Relaxed structures: Ni(111) on LaAlO3(10−10) (rhombohedral perovskite structure)

The metal film is strained to fit the substrate, and the learned potential PET-MAD placed it. DFT then relaxed the substrate's upper half and the film's two nearest planes, with the rest of the film rigid.

The substrate's slab alone (24 Al, 24 La and 72 O atoms), relaxed in r2SCAN+rVV10:
120
Lattice="4.056 -9.9083 0 14.1304 0 0 0 0 28.0072" pbc="T T F"
O 7.016 -8.366 5.501
O 13.299 -6.458 5.5
O 4.988 -3.412 5.501
O 11.271 -1.504 5.5
La 8.982 -7.933 6.414
La 15.004 -5.385 6.414
La 6.955 -2.979 6.414
La 12.976 -0.43 6.414
O 16.021 -8.204 6.619
O 7.731 -5.211 6.62
O 13.993 -3.25 6.619
O 5.703 -0.256 6.62
Al 6.019 -9.119 6.666
Al 12.059 -6.616 6.667
Al 3.991 -4.165 6.666
Al 10.031 -1.662 6.667
O 3.483 -5.816 6.94
O 10.541 -5.791 6.939
O 1.455 -0.862 6.94
O 8.513 -0.837 6.939
O 4.624 -8.256 7.311
O 11.666 -8.208 7.312
O 2.596 -3.302 7.311
O 9.638 -3.253 7.312
Al 17.16 -7.419 7.869
Al 9.093 -4.97 7.87
Al 15.132 -2.465 7.869
Al 7.065 -0.016 7.87
La 14.159 -8.623 8.011
La 6.109 -6.216 8.011
La 12.131 -3.669 8.011
La 4.08 -1.262 8.011
O 7.168 -8.876 8.05
O 13.05 -5.984 8.05
O 5.14 -3.922 8.05
O 11.022 -1.03 8.05
O 8.605 -6.692 8.636
O 15.605 -6.535 8.636
O 6.577 -1.738 8.636
O 13.577 -1.581 8.636
O 9.688 -9.088 8.993
O 16.726 -9.02 8.992
O 7.66 -4.134 8.993
O 14.698 -4.066 8.992
O 12.225 -9.685 9.473
O 3.985 -6.816 9.473
O 10.197 -4.731 9.473
O 1.957 -1.861 9.473
La 5.013 -9.512 9.594
Al 8.104 -8.254 9.596
La 11.067 -7.043 9.595
Al 14.153 -5.771 9.596
La 2.985 -4.558 9.594
Al 6.076 -3.3 9.596
La 9.039 -2.089 9.595
Al 12.125 -0.817 9.596
O 13.668 -7.5 10.194
O 6.546 -7.362 10.194
O 11.64 -2.546 10.194
O 4.518 -2.408 10.194
O 7.598 -9.838 10.498
O 12.681 -4.995 10.495
O 5.571 -4.887 10.492
O 10.65 -0.044 10.494
Al 13.127 -9.076 11.063
La 16.221 -7.822 11.054
Al 5.056 -6.619 11.063
La 8.138 -5.342 11.054
Al 11.099 -4.122 11.063
La 14.193 -2.872 11.052
Al 3.029 -1.663 11.062
La 6.112 -0.386 11.05
O 9.009 -7.638 11.172
O 15.229 -5.574 11.172
O 6.978 -2.688 11.178
O 13.2 -0.622 11.174
O 11.543 -8.24 11.648
O 2.478 -3.368 11.65
O 4.503 -8.323 11.65
O 9.511 -3.291 11.653
O 3.609 -5.846 12.023
O 10.607 -5.684 12.022
O 1.582 -0.892 12.024
O 8.571 -0.731 12.025
O 14.053 -8.444 12.611
O 6.162 -6.423 12.611
La 5.047 -3.764 12.648
O 12.024 -3.483 12.611
O 4.143 -1.477 12.603
La 7.084 -8.724 12.669
La 13.099 -6.16 12.655
La 11.064 -1.207 12.651
Al 10.117 -7.412 12.774
Al 2.048 -4.959 12.782
Al 8.082 -2.458 12.787
Al 0.013 -0.006 12.778
O 9.577 -9.132 13.315
O 16.603 -9.081 13.331
O 7.534 -4.178 13.338
O 14.581 -4.123 13.326
O 8.67 -6.593 13.718
O 15.724 -6.563 13.718
O 6.633 -1.639 13.741
O 13.699 -1.61 13.725
O 5.192 -9.129 14.036
Al 15.214 -8.215 13.984
O 11.471 -7.182 14.035
Al 7.148 -5.771 13.983
O 3.175 -4.163 14.038
Al 13.188 -3.264 13.982
O 9.441 -2.226 14.038
Al 5.114 -0.804 13.976
La 10.224 -4.457 14.246
La 2.161 -2.027 14.241
La 12.25 -9.401 14.251
La 4.205 -6.998 14.252
O 14.232 -8.988 15.145
O 12.221 -4.066 15.141
O 3.823 -0.84 15.097
O 5.906 -5.919 15.15

The substrate's slab alone (24 Al, 24 La and 72 O atoms), relaxed in r2SCAN+rVV10:
120
Lattice="4.056 -9.9083 0 14.1304 0 0 0 0 28.0072" pbc="T T F"
O 7.016 -8.366 5.501
O 13.299 -6.458 5.5
O 4.988 -3.412 5.501
O 11.271 -1.504 5.5
La 8.982 -7.933 6.414
La 15.004 -5.385 6.414
La 6.955 -2.979 6.414
La 12.976 -0.43 6.414
O 16.021 -8.204 6.619
O 7.731 -5.211 6.62
O 13.993 -3.25 6.619
O 5.703 -0.256 6.62
Al 6.019 -9.119 6.666
Al 12.059 -6.616 6.667
Al 3.991 -4.165 6.666
Al 10.031 -1.662 6.667
O 3.483 -5.816 6.94
O 10.541 -5.791 6.939
O 1.455 -0.862 6.94
O 8.513 -0.837 6.939
O 4.624 -8.256 7.311
O 11.666 -8.208 7.312
O 2.596 -3.302 7.311
O 9.638 -3.253 7.312
Al 17.16 -7.419 7.869
Al 9.093 -4.97 7.87
Al 15.132 -2.465 7.869
Al 7.065 -0.016 7.87
La 14.159 -8.623 8.011
La 6.109 -6.216 8.011
La 12.131 -3.669 8.011
La 4.08 -1.262 8.011
O 7.168 -8.876 8.05
O 13.05 -5.984 8.05
O 5.14 -3.922 8.05
O 11.022 -1.03 8.05
O 8.605 -6.692 8.636
O 15.605 -6.535 8.636
O 6.577 -1.738 8.636
O 13.577 -1.581 8.636
O 9.688 -9.088 8.993
O 16.726 -9.02 8.992
O 7.66 -4.134 8.993
O 14.698 -4.066 8.992
O 12.225 -9.685 9.473
O 3.985 -6.816 9.473
O 10.197 -4.731 9.473
O 1.957 -1.861 9.473
La 5.013 -9.512 9.594
Al 8.104 -8.254 9.596
La 11.067 -7.043 9.595
Al 14.153 -5.771 9.596
La 2.985 -4.558 9.594
Al 6.076 -3.3 9.596
La 9.039 -2.089 9.595
Al 12.125 -0.817 9.596
O 13.668 -7.5 10.194
O 6.546 -7.362 10.194
O 11.64 -2.546 10.194
O 4.518 -2.408 10.194
O 7.598 -9.84 10.494
O 12.681 -4.996 10.493
O 5.57 -4.886 10.494
O 10.653 -0.042 10.493
Al 13.128 -9.078 11.062
La 16.221 -7.825 11.053
Al 5.055 -6.616 11.062
La 8.138 -5.34 11.054
Al 11.1 -4.123 11.062
La 14.193 -2.871 11.053
Al 3.027 -1.662 11.062
La 6.11 -0.386 11.054
O 9.008 -7.641 11.174
O 15.228 -5.575 11.174
O 6.98 -2.687 11.174
O 13.2 -0.621 11.174
O 4.506 -8.322 11.652
O 11.54 -8.247 11.652
O 2.478 -3.367 11.652
O 9.512 -3.293 11.652
O 3.607 -5.847 12.02
O 10.607 -5.688 12.02
O 1.579 -0.893 12.02
O 8.579 -0.734 12.02
O 14.053 -8.443 12.611
O 6.16 -6.42 12.611
O 12.025 -3.489 12.611
O 4.132 -1.465 12.611
La 7.077 -8.718 12.652
La 13.096 -6.162 12.652
La 5.049 -3.763 12.652
La 11.068 -1.208 12.652
Al 10.113 -7.412 12.781
Al 2.046 -4.964 12.78
Al 8.085 -2.458 12.781
Al 0.018 -0.01 12.78
O 9.562 -9.129 13.333
O 16.607 -9.08 13.333
O 7.534 -4.175 13.333
O 14.579 -4.126 13.333
O 8.669 -6.586 13.72
O 15.725 -6.565 13.719
O 6.641 -1.632 13.72
O 13.697 -1.611 13.719
O 5.203 -9.129 14.036
Al 15.216 -8.217 13.984
O 11.472 -7.183 14.036
Al 7.147 -5.766 13.984
O 3.175 -4.175 14.036
Al 13.188 -3.263 13.984
O 9.444 -2.229 14.036
Al 5.119 -0.812 13.984
La 12.252 -9.404 14.245
La 4.202 -6.998 14.245
La 10.224 -4.449 14.245
La 2.174 -2.044 14.245
O 14.234 -8.997 15.144
O 5.901 -5.9 15.145
O 12.206 -4.043 15.144
O 3.873 -0.946 15.145

The strained film alone (108 Ni atoms), relaxed in r2SCAN+rVV10:
108
Lattice="4.056 -9.9083 0 14.1304 0 0 0 0 28.0072" pbc="T T F"
Ni 16.99 -9.835 17.425
Ni 5.326 -9.468 17.425
Ni 7.793 -9.101 17.425
Ni 10.259 -8.734 17.425
Ni 12.726 -8.367 17.425
Ni 15.192 -8 17.425
Ni 3.528 -7.633 17.425
Ni 5.995 -7.266 17.425
Ni 8.461 -6.899 17.425
Ni 10.928 -6.532 17.425
Ni 13.394 -6.165 17.425
Ni 15.861 -5.798 17.425
Ni 4.197 -5.431 17.425
Ni 6.663 -5.064 17.425
Ni 9.13 -4.697 17.425
Ni 11.597 -4.33 17.425
Ni 14.063 -3.963 17.425
Ni 2.399 -3.596 17.425
Ni 4.866 -3.229 17.425
Ni 7.332 -2.862 17.425
Ni 9.799 -2.495 17.425
Ni 12.265 -2.128 17.425
Ni 14.732 -1.761 17.425
Ni 3.068 -1.394 17.425
Ni 5.534 -1.027 17.425
Ni 8.001 -0.66 17.425
Ni 10.467 -0.293 17.425
Ni 13.193 -9.709 19.403
Ni 15.66 -9.342 19.403
Ni 3.996 -8.975 19.403
Ni 6.463 -8.608 19.403
Ni 8.929 -8.241 19.403
Ni 11.396 -7.875 19.403
Ni 13.862 -7.508 19.403
Ni 16.329 -7.141 19.403
Ni 4.665 -6.774 19.403
Ni 7.131 -6.407 19.403
Ni 9.598 -6.04 19.403
Ni 12.064 -5.673 19.403
Ni 14.531 -5.306 19.403
Ni 2.867 -4.939 19.403
Ni 5.333 -4.572 19.403
Ni 7.8 -4.205 19.403
Ni 10.267 -3.838 19.403
Ni 12.733 -3.471 19.403
Ni 15.2 -3.104 19.403
Ni 3.536 -2.737 19.403
Ni 6.002 -2.37 19.403
Ni 8.469 -2.003 19.403
Ni 10.935 -1.636 19.403
Ni 13.402 -1.269 19.403
Ni 1.738 -0.902 19.403
Ni 4.204 -0.535 19.403
Ni 6.671 -0.168 19.403
Ni 9.389 -9.58 21.388
Ni 11.855 -9.213 21.388
Ni 14.322 -8.846 21.388
Ni 16.788 -8.479 21.388
Ni 5.124 -8.112 21.388
Ni 7.591 -7.745 21.388
Ni 10.058 -7.378 21.388
Ni 12.524 -7.011 21.388
Ni 14.99 -6.645 21.388
Ni 3.327 -6.278 21.388
Ni 5.793 -5.911 21.388
Ni 8.26 -5.544 21.388
Ni 10.726 -5.177 21.388
Ni 13.193 -4.81 21.388
Ni 15.659 -4.443 21.388
Ni 3.995 -4.076 21.388
Ni 6.462 -3.709 21.388
Ni 8.928 -3.342 21.388
Ni 11.395 -2.975 21.388
Ni 13.861 -2.608 21.388
Ni 2.198 -2.241 21.388
Ni 4.664 -1.874 21.388
Ni 7.131 -1.507 21.388
Ni 9.597 -1.14 21.388
Ni 12.064 -0.773 21.388
Ni 0.4 -0.406 21.388
Ni 2.866 -0.039 21.388
Ni 17.165 -9.825 23.389
Ni 5.501 -9.458 23.389
Ni 7.967 -9.091 23.389
Ni 10.434 -8.724 23.389
Ni 12.9 -8.357 23.389
Ni 15.367 -7.99 23.389
Ni 3.703 -7.623 23.389
Ni 6.17 -7.256 23.389
Ni 8.636 -6.889 23.389
Ni 11.102 -6.522 23.389
Ni 13.569 -6.155 23.389
Ni 16.036 -5.788 23.389
Ni 4.372 -5.421 23.389
Ni 6.838 -5.054 23.389
Ni 9.305 -4.687 23.389
Ni 11.771 -4.32 23.389
Ni 14.238 -3.953 23.389
Ni 2.574 -3.587 23.389
Ni 5.04 -3.22 23.389
Ni 7.507 -2.853 23.389
Ni 9.973 -2.486 23.389
Ni 12.44 -2.119 23.389
Ni 0.776 -1.752 23.389
Ni 3.243 -1.385 23.389
Ni 5.709 -1.018 23.389
Ni 8.176 -0.651 23.389
Ni 10.642 -0.284 23.389
